Relaxed structures from a DFT study of these cases:
- bis(ethylcyclopentadienyl)ruthenium adsorbed on a full inhibitor layer of butanethiol (bound by BuSH → C4H9S* + ½ H2; 5.6 per nm²) on bare TiN(100)
- the reaction Ru(EtCp)2 → C14H17Ru* + H* (by C-H scission, on the surface's metal atoms; Ru(EtCp)2 = bis(ethylcyclopentadienyl)ruthenium) at a full inhibitor layer of butanethiol (bound by BuSH → C4H9S* + ½ H2; 5.6 per nm²) on bare TiN(100)
- the reaction [C4H9S]* + Ru(EtCp)2 → EtCp* + [C4H9S]Ru(EtCp) (Ru(EtCp)2 = bis(ethylcyclopentadienyl)ruthenium) at a full inhibitor layer of butanethiol (bound by BuSH → C4H9S* + ½ H2; 5.6 per nm²) on bare TiN(100)
- bis(ethylcyclopentadienyl)ruthenium adsorbed on a full inhibitor layer of butanethiol (bound by BuSH → C4H9S* + ½ H2; 5.6 per nm²), less one molecule per cell, on bare TiN(100)
- the reaction Ru(EtCp)2 → C14H17Ru* + H* (by C-H scission, on the surface's metal atoms; Ru(EtCp)2 = bis(ethylcyclopentadienyl)ruthenium) at a full inhibitor layer of butanethiol (bound by BuSH → C4H9S* + ½ H2; 5.6 per nm²), less one molecule per cell, on bare TiN(100)
- the reaction [C4H9S]* + Ru(EtCp)2 → EtCp* + [C4H9S]Ru(EtCp) (Ru(EtCp)2 = bis(ethylcyclopentadienyl)ruthenium) at a full inhibitor layer of butanethiol (bound by BuSH → C4H9S* + ½ H2; 5.6 per nm²), less one molecule per cell, on bare TiN(100)

They can include metastable forms and reference structures, such as a clean host or a free molecule. Learned potentials proposed many of the starting structures, and made any amorphous part.

A slab (C54H108N80RuS10Ti80), relaxed in r2SCAN+rVV10 with the first 80 atoms held:
333
Lattice="13.3585 0 0 0 13.3585 0 0 0 32.5" pbc="T T F"
N 0 0 6
N 6.679 0 6
Ti 4.676 0.668 6
Ti 11.355 0.668 6
N 2.672 1.336 6
N 9.351 1.336 6
Ti 0.668 2.004 6
Ti 7.347 2.004 6
N 5.343 2.672 6
N 12.023 2.672 6
Ti 3.34 3.34 6
Ti 10.019 3.34 6
N 1.336 4.008 6
N 8.015 4.008 6
Ti 6.011 4.676 6
Ti 12.691 4.676 6
N 4.008 5.343 6
N 10.687 5.343 6
Ti 2.004 6.011 6
Ti 8.683 6.011 6
N 0 6.679 6
N 6.679 6.679 6
Ti 4.676 7.347 6
Ti 11.355 7.347 6
N 2.672 8.015 6
N 9.351 8.015 6
Ti 0.668 8.683 6
Ti 7.347 8.683 6
N 5.343 9.351 6
N 12.023 9.351 6
Ti 3.34 10.019 6
Ti 10.019 10.019 6
N 1.336 10.687 6
N 8.015 10.687 6
Ti 6.011 11.355 6
Ti 12.691 11.355 6
N 4.008 12.023 6
N 10.687 12.023 6
Ti 2.004 12.691 6
Ti 8.683 12.691 6
Ti 0 0 8.112
Ti 6.679 0 8.112
N 4.676 0.668 8.112
N 11.355 0.668 8.112
Ti 2.672 1.336 8.112
Ti 9.351 1.336 8.112
N 0.668 2.004 8.112
N 7.347 2.004 8.112
Ti 5.343 2.672 8.112
Ti 12.023 2.672 8.112
N 3.34 3.34 8.112
N 10.019 3.34 8.112
Ti 1.336 4.008 8.112
Ti 8.015 4.008 8.112
N 6.011 4.676 8.112
N 12.691 4.676 8.112
Ti 4.008 5.343 8.112
Ti 10.687 5.343 8.112
N 2.004 6.011 8.112
N 8.683 6.011 8.112
Ti 0 6.679 8.112
Ti 6.679 6.679 8.112
N 4.676 7.347 8.112
N 11.355 7.347 8.112
Ti 2.672 8.015 8.112
Ti 9.351 8.015 8.112
N 0.668 8.683 8.112
N 7.347 8.683 8.112
Ti 5.343 9.351 8.112
Ti 12.023 9.351 8.112
N 3.34 10.019 8.112
N 10.019 10.019 8.112
Ti 1.336 10.687 8.112
Ti 8.015 10.687 8.112
N 6.011 11.355 8.112
N 12.691 11.355 8.112
Ti 4.008 12.023 8.112
Ti 10.687 12.023 8.112
N 2.004 12.691 8.112
N 8.683 12.691 8.112
Ti 4.662 0.661 10.235
Ti 11.366 0.673 10.223
Ti 0.654 1.997 10.235
Ti 7.359 2.009 10.223
Ti 3.351 3.345 10.223
Ti 10.006 3.333 10.235
Ti 5.998 4.669 10.235
Ti 12.702 4.681 10.223
Ti 1.991 6.004 10.235
Ti 8.694 6.017 10.223
Ti 11.342 7.34 10.235
Ti 4.687 7.353 10.223
Ti 0.679 8.688 10.223
Ti 7.334 8.676 10.235
Ti 3.327 10.012 10.235
Ti 10.03 10.025 10.223
Ti 12.677 11.348 10.235
Ti 6.023 11.36 10.223
Ti 2.015 12.696 10.223
Ti 8.67 12.684 10.235
N 6.673 0.008 10.266
N 2.665 1.344 10.266
N 9.355 1.326 10.268
N 5.347 2.662 10.268
N 12.016 2.68 10.266
N 1.339 3.997 10.269
N 8.009 4.016 10.266
N 10.691 5.334 10.269
N 4.001 5.352 10.266
N 6.683 6.669 10.269
N 13.352 6.688 10.266
N 2.676 8.005 10.269
N 9.345 8.024 10.266
N 12.027 9.341 10.269
N 5.337 9.359 10.266
N 1.33 10.695 10.266
N 8.019 10.677 10.269
N 4.011 12.012 10.269
N 10.681 12.031 10.266
N 0.004 13.348 10.269
N 4.607 0.636 12.293
N 11.413 0.698 12.257
N 0.599 1.972 12.291
N 7.406 2.034 12.257
N 9.95 3.308 12.292
N 3.399 3.369 12.258
N 5.943 4.643 12.292
N 12.749 4.705 12.257
N 1.936 5.979 12.293
N 8.742 6.042 12.257
N 11.287 7.316 12.294
N 4.734 7.377 12.258
N 0.727 8.713 12.257
N 7.28 8.651 12.295
N 3.272 9.987 12.293
N 10.079 10.049 12.255
N 12.623 11.323 12.293
N 6.07 11.385 12.258
N 2.062 12.72 12.258
N 8.615 12.659 12.294
Ti 6.671 0.024 12.375
Ti 9.365 1.313 12.372
Ti 2.663 1.359 12.375
Ti 5.357 2.65 12.371
Ti 12.013 2.695 12.375
Ti 1.35 3.985 12.371
Ti 8.007 4.029 12.374
Ti 10.701 5.322 12.372
Ti 3.999 5.365 12.376
Ti 6.694 6.656 12.371
Ti 13.35 6.702 12.376
Ti 2.686 7.991 12.371
Ti 9.343 8.038 12.375
Ti 12.038 9.328 12.371
Ti 5.335 9.373 12.376
Ti 1.327 10.709 12.376
Ti 8.03 10.665 12.371
Ti 4.022 11.999 12.371
Ti 10.678 12.046 12.376
Ti 0.014 13.335 12.371
S 10.273 0.086 14.516
S 6.263 1.422 14.512
S 2.248 2.751 14.511
S 11.603 4.093 14.512
S 7.604 5.42 14.51
S 3.599 6.751 14.515
S 12.954 8.092 14.515
S 8.95 9.438 14.511
S 4.932 10.759 14.515
S 0.925 12.098 14.514
H 4.079 0.602 15.137
H 0.059 1.944 15.141
H 9.42 3.286 15.165
H 5.425 4.609 15.176
H 1.424 5.93 15.174
H 10.776 7.279 15.174
H 6.773 8.626 15.171
H 2.754 9.933 15.162
H 12.104 11.281 15.163
H 8.091 12.634 15.167
C 5.028 0.749 15.664
C 1.011 2.082 15.666
C 10.377 3.428 15.681
C 6.384 4.755 15.686
C 2.382 6.074 15.687
C 11.734 7.423 15.687
C 7.729 8.775 15.685
C 3.709 10.081 15.68
C 13.058 11.427 15.681
C 9.045 12.783 15.686
H 1.361 1.091 15.962
H 10.732 2.439 15.979
H 6.743 3.77 15.992
H 2.743 5.086 15.98
H 12.092 6.435 15.985
H 8.089 7.79 15.99
H 4.071 9.094 15.977
H 0.059 10.44 15.981
H 9.403 11.798 15.992
H 5.385 13.119 15.965
H 8.458 1.3 16.549
H 4.425 2.612 16.55
H 0.422 3.946 16.55
H 5.812 6.636 16.542
H 9.788 5.294 16.56
H 1.798 7.938 16.578
H 11.154 9.292 16.568
H 7.141 10.648 16.551
H 3.113 11.945 16.557
H 12.467 13.295 16.555
C 8.876 0.346 16.885
C 4.842 1.652 16.873
C 0.841 2.989 16.875
C 10.22 4.343 16.886
C 6.237 5.685 16.879
C 2.223 6.981 16.898
C 11.573 8.335 16.894
C 7.567 9.697 16.884
C 3.54 10.993 16.885
C 12.891 12.342 16.885
H 9.863 0.564 17.309
H 5.821 1.865 17.318
H 1.828 3.203 17.302
H 11.213 4.57 17.292
H 7.234 5.91 17.276
H 3.215 7.198 17.313
H 12.564 8.55 17.314
H 8.557 9.92 17.3
H 4.529 11.217 17.303
H 0.522 12.563 17.304
H 2.958 0.811 17.48
H 12.327 2.15 17.52
H 7.001 12.881 17.542
H 8.365 3.505 17.584
H 4.373 4.896 17.624
H 0.353 6.16 17.577
H 9.703 7.508 17.558
H 5.703 8.862 17.555
H 1.676 10.155 17.556
H 11.023 11.511 17.552
C 3.939 1.018 17.925
C 13.313 2.369 17.948
C 9.361 3.728 17.985
C 5.383 5.105 17.999
C 1.352 6.36 17.984
C 10.693 7.722 17.977
C 6.693 9.084 17.971
C 2.667 10.376 17.971
C 12.013 11.729 17.969
C 7.988 13.1 17.967
H 4.352 0.044 18.208
H 0.374 1.402 18.244
H 9.79 2.763 18.277
H 5.796 4.134 18.3
H 1.764 5.382 18.257
H 11.11 6.753 18.272
H 7.118 8.118 18.266
H 3.09 9.41 18.267
H 12.433 10.762 18.267
H 8.404 12.135 18.274
H 11.436 0.227 18.942
H 7.409 1.607 18.924
H 3.366 2.858 18.933
H 12.732 4.223 18.926
H 4.844 6.984 18.947
H 6.113 10.937 18.948
H 2.087 12.231 18.945
H 8.78 5.578 18.966
H 0.799 8.202 18.996
H 10.121 9.577 18.954
C 7.834 0.636 19.19
C 3.774 1.872 19.171
C 13.157 3.248 19.181
C 9.234 4.615 19.216
C 5.309 6.029 19.207
C 1.237 7.228 19.23
C 10.55 8.605 19.209
C 6.548 9.967 19.202
C 2.522 11.262 19.202
C 11.869 12.615 19.199
H 6.313 6.249 19.584
H 8.801 0.823 19.666
H 4.732 2.031 19.67
H 0.764 3.429 19.659
H 10.215 4.82 19.653
H 2.221 7.408 19.672
H 11.522 8.787 19.675
H 7.52 10.157 19.666
H 3.495 11.452 19.664
H 12.841 12.804 19.662
H 7.18 0.179 19.936
H 3.105 1.398 19.894
H 12.503 2.783 19.923
H 11.226 12.15 19.95
H 8.62 4.143 19.986
H 4.746 5.582 20.028
H 0.615 6.751 19.991
H 9.904 8.139 19.956
H 5.906 9.499 19.952
H 1.881 10.795 19.953
H 2.677 4.727 20.439
H 6.183 3.546 20.501
C 2.652 4.626 21.513
C 6.143 3.54 21.58
H 2.043 2.495 21.801
H 5.542 1.437 22.061
H 6.711 5.638 22.1
C 2.313 3.443 22.238
H 3.218 6.672 22.224
C 5.804 2.426 22.405
C 6.425 4.651 22.431
C 2.936 5.657 22.459
Ru 4.357 4.025 22.741
H 1.708 0.984 23.635
C 2.386 3.732 23.639
C 5.879 2.855 23.766
C 6.26 4.236 23.791
C 2.771 5.106 23.766
H 6.938 6.97 24.093
H 3.365 1.191 24.2
C 2.317 1.339 24.468
H 5.242 6.72 24.505
H 5.69 2.245 24.637
H 2.9 5.632 24.701
C 2.046 2.808 24.766
C 6.266 6.542 24.839
H 0.985 2.936 25.015
C 6.516 5.051 25.02
H 2.087 0.716 25.333
H 7.556 4.894 25.334
H 2.606 3.119 25.652
H 5.893 4.663 25.831
H 6.427 7.081 25.773

A slab (C54H108N80RuS10Ti80), relaxed in r2SCAN+rVV10 with the first 80 atoms held:
333
Lattice="13.3585 0 0 0 13.3585 0 0 0 32.5" pbc="T T F"
N 0 0 6
N 6.679 0 6
Ti 4.676 0.668 6
Ti 11.355 0.668 6
N 2.672 1.336 6
N 9.351 1.336 6
Ti 0.668 2.004 6
Ti 7.347 2.004 6
N 5.343 2.672 6
N 12.023 2.672 6
Ti 3.34 3.34 6
Ti 10.019 3.34 6
N 1.336 4.008 6
N 8.015 4.008 6
Ti 6.011 4.676 6
Ti 12.691 4.676 6
N 4.008 5.343 6
N 10.687 5.343 6
Ti 2.004 6.011 6
Ti 8.683 6.011 6
N 0 6.679 6
N 6.679 6.679 6
Ti 4.676 7.347 6
Ti 11.355 7.347 6
N 2.672 8.015 6
N 9.351 8.015 6
Ti 0.668 8.683 6
Ti 7.347 8.683 6
N 5.343 9.351 6
N 12.023 9.351 6
Ti 3.34 10.019 6
Ti 10.019 10.019 6
N 1.336 10.687 6
N 8.015 10.687 6
Ti 6.011 11.355 6
Ti 12.691 11.355 6
N 4.008 12.023 6
N 10.687 12.023 6
Ti 2.004 12.691 6
Ti 8.683 12.691 6
Ti 0 0 8.112
Ti 6.679 0 8.112
N 4.676 0.668 8.112
N 11.355 0.668 8.112
Ti 2.672 1.336 8.112
Ti 9.351 1.336 8.112
N 0.668 2.004 8.112
N 7.347 2.004 8.112
Ti 5.343 2.672 8.112
Ti 12.023 2.672 8.112
N 3.34 3.34 8.112
N 10.019 3.34 8.112
Ti 1.336 4.008 8.112
Ti 8.015 4.008 8.112
N 6.011 4.676 8.112
N 12.691 4.676 8.112
Ti 4.008 5.343 8.112
Ti 10.687 5.343 8.112
N 2.004 6.011 8.112
N 8.683 6.011 8.112
Ti 0 6.679 8.112
Ti 6.679 6.679 8.112
N 4.676 7.347 8.112
N 11.355 7.347 8.112
Ti 2.672 8.015 8.112
Ti 9.351 8.015 8.112
N 0.668 8.683 8.112
N 7.347 8.683 8.112
Ti 5.343 9.351 8.112
Ti 12.023 9.351 8.112
N 3.34 10.019 8.112
N 10.019 10.019 8.112
Ti 1.336 10.687 8.112
Ti 8.015 10.687 8.112
N 6.011 11.355 8.112
N 12.691 11.355 8.112
Ti 4.008 12.023 8.112
Ti 10.687 12.023 8.112
N 2.004 12.691 8.112
N 8.683 12.691 8.112
Ti 4.662 0.66 10.235
Ti 11.366 0.673 10.224
Ti 0.654 1.996 10.235
Ti 7.359 2.009 10.223
Ti 3.351 3.345 10.224
Ti 10.005 3.333 10.235
Ti 5.998 4.668 10.235
Ti 12.702 4.681 10.224
Ti 1.99 6.004 10.235
Ti 8.695 6.017 10.224
Ti 11.342 7.34 10.235
Ti 4.687 7.353 10.224
Ti 0.68 8.688 10.224
Ti 7.334 8.676 10.235
Ti 3.326 10.011 10.235
Ti 10.031 10.024 10.223
Ti 12.677 11.347 10.236
Ti 6.023 11.36 10.224
Ti 2.015 12.696 10.224
Ti 8.67 12.683 10.235
N 6.673 0.008 10.266
N 2.665 1.344 10.266
N 9.355 1.325 10.269
N 5.347 2.661 10.269
N 12.016 2.68 10.266
N 1.339 3.997 10.269
N 8.009 4.016 10.266
N 10.691 5.333 10.269
N 4.001 5.352 10.266
N 6.683 6.669 10.269
N 13.352 6.688 10.266
N 2.676 8.005 10.27
N 9.345 8.024 10.266
N 12.027 9.341 10.27
N 5.337 9.359 10.266
N 1.33 10.695 10.266
N 8.019 10.677 10.269
N 4.011 12.012 10.27
N 10.681 12.031 10.267
N 0.004 13.348 10.269
N 4.607 0.636 12.292
N 11.413 0.697 12.258
N 0.599 1.971 12.29
N 7.407 2.034 12.256
N 9.95 3.308 12.291
N 3.399 3.369 12.258
N 5.943 4.643 12.291
N 12.749 4.705 12.258
N 1.936 5.979 12.292
N 8.742 6.042 12.257
N 11.288 7.316 12.294
N 4.734 7.377 12.258
N 0.727 8.713 12.257
N 7.28 8.651 12.294
N 3.272 9.987 12.292
N 10.078 10.049 12.255
N 12.623 11.323 12.293
N 6.07 11.385 12.258
N 2.062 12.72 12.257
N 8.615 12.659 12.293
Ti 6.671 0.024 12.375
Ti 9.365 1.313 12.372
Ti 2.662 1.358 12.375
Ti 5.357 2.649 12.371
Ti 12.013 2.695 12.375
Ti 1.35 3.985 12.371
Ti 8.006 4.03 12.374
Ti 10.701 5.322 12.372
Ti 3.999 5.365 12.376
Ti 6.693 6.656 12.372
Ti 13.35 6.701 12.377
Ti 2.686 7.991 12.371
Ti 9.343 8.038 12.376
Ti 12.038 9.328 12.372
Ti 5.335 9.373 12.376
Ti 1.327 10.709 12.376
Ti 8.029 10.664 12.372
Ti 4.022 11.999 12.371
Ti 10.678 12.046 12.376
Ti 0.014 13.335 12.371
S 10.273 0.085 14.517
S 6.263 1.421 14.509
S 2.247 2.751 14.511
S 11.601 4.092 14.512
S 7.601 5.42 14.511
S 3.6 6.751 14.515
S 12.955 8.091 14.516
S 8.949 9.436 14.511
S 4.932 10.756 14.514
S 0.925 12.098 14.514
H 4.078 0.601 15.126
H 0.056 1.949 15.137
H 9.414 3.292 15.161
H 5.419 4.613 15.173
H 1.424 5.933 15.176
H 10.777 7.28 15.174
H 6.771 8.625 15.17
H 2.753 9.931 15.16
H 12.105 11.281 15.163
H 8.09 12.634 15.165
C 5.026 0.746 15.657
C 1.008 2.083 15.663
C 10.371 3.428 15.678
C 6.378 4.754 15.684
C 2.383 6.074 15.688
C 11.735 7.422 15.688
C 7.728 8.772 15.684
C 3.708 10.077 15.678
C 13.059 11.427 15.681
C 9.044 12.782 15.685
H 1.355 1.09 15.958
H 10.722 2.438 15.975
H 6.734 3.766 15.986
H 2.743 5.084 15.978
H 12.092 6.433 15.984
H 8.086 7.786 15.988
H 4.069 9.09 15.975
H 0.06 10.44 15.981
H 9.4 11.796 15.991
H 5.381 13.115 15.956
H 8.461 1.3 16.548
H 4.424 2.608 16.546
H 0.431 3.951 16.547
H 5.813 6.633 16.548
H 9.792 5.297 16.559
H 1.805 7.937 16.582
H 11.161 9.292 16.569
H 7.144 10.646 16.553
H 3.111 11.941 16.556
H 12.469 13.296 16.555
C 8.875 0.344 16.885
C 4.838 1.646 16.867
C 0.84 2.99 16.872
C 10.215 4.342 16.885
C 6.234 5.68 16.882
C 2.228 6.979 16.9
C 11.577 8.333 16.895
C 7.566 9.692 16.885
C 3.54 10.989 16.884
C 12.893 12.342 16.885
H 9.862 0.558 17.312
H 5.817 1.856 17.315
H 1.827 3.195 17.304
H 11.208 4.559 17.296
H 7.231 5.898 17.282
H 3.22 7.193 17.315
H 12.568 8.544 17.316
H 8.556 9.911 17.303
H 4.53 11.213 17.3
H 0.524 12.563 17.304
H 2.95 0.811 17.469
H 12.316 2.169 17.511
H 6.994 12.886 17.536
H 8.348 3.521 17.572
H 4.364 4.895 17.619
H 0.356 6.163 17.58
H 9.7 7.516 17.556
H 5.697 8.865 17.55
H 1.677 10.15 17.559
H 11.023 11.514 17.552
C 3.933 1.009 17.914
C 13.302 2.377 17.942
C 9.345 3.731 17.978
C 5.374 5.097 17.998
C 1.355 6.359 17.986
C 10.692 7.723 17.976
C 6.687 9.08 17.968
C 2.669 10.372 17.972
C 12.014 11.729 17.969
C 7.981 13.1 17.964
H 4.341 0.03 18.188
H 0.353 1.405 18.238
H 9.762 2.76 18.267
H 5.782 4.123 18.293
H 1.764 5.379 18.258
H 11.103 6.751 18.269
H 7.106 8.112 18.263
H 3.094 9.407 18.268
H 12.433 10.762 18.266
H 8.392 12.132 18.27
H 11.443 0.229 18.943
H 7.412 1.609 18.922
H 3.365 2.84 18.945
H 12.742 4.237 18.92
H 6.116 10.936 18.947
H 2.088 12.228 18.944
H 8.791 5.587 18.964
H 4.852 6.977 18.952
H 0.812 8.203 19.001
H 10.133 9.581 18.956
C 7.829 0.635 19.188
C 3.776 1.852 19.168
C 13.153 3.256 19.175
C 9.223 4.615 19.212
C 5.302 6.015 19.211
C 1.243 7.225 19.234
C 10.555 8.604 19.21
C 6.544 9.963 19.201
C 2.526 11.26 19.201
C 11.873 12.616 19.199
H 6.305 6.219 19.599
H 8.794 0.814 19.669
H 4.738 2.006 19.66
H 0.761 3.425 19.656
H 10.204 4.798 19.66
H 2.228 7.399 19.679
H 11.527 8.778 19.678
H 7.516 10.145 19.668
H 3.5 11.452 19.66
H 12.845 12.801 19.664
H 7.168 0.18 19.93
H 3.114 1.369 19.891
H 12.491 2.799 19.914
H 5.897 9.497 19.948
H 11.227 12.153 19.949
H 8.592 4.151 19.974
H 4.724 5.57 20.023
H 0.616 6.751 19.992
H 9.904 8.142 19.956
H 1.888 10.793 19.955
H 6.142 3.566 20.503
H 2.651 4.772 20.483
C 2.615 4.6 21.548
C 6.101 3.519 21.581
H 2.034 2.446 21.69
H 5.512 1.394 21.983
C 2.284 3.369 22.191
H 6.642 5.603 22.181
C 5.768 2.371 22.364
H 3.158 6.601 22.399
C 6.369 4.601 22.474
C 2.881 5.57 22.563
Ru 4.312 3.941 22.752
H 1.675 0.819 23.412
C 2.343 3.563 23.61
C 5.833 2.75 23.741
C 6.204 4.134 23.819
C 2.711 4.932 23.831
H 3.332 0.996 23.987
H 6.849 6.863 24.231
C 2.284 1.118 24.266
H 5.64 2.109 24.589
H 5.155 6.577 24.627
C 2.004 2.561 24.668
H 2.834 5.393 24.8
H 0.942 2.666 24.922
C 6.18 6.398 24.957
H 2.059 0.434 25.086
C 6.448 4.903 25.079
H 7.49 4.747 25.387
H 2.559 2.81 25.577
H 5.829 4.476 25.874
H 6.331 6.9 25.913
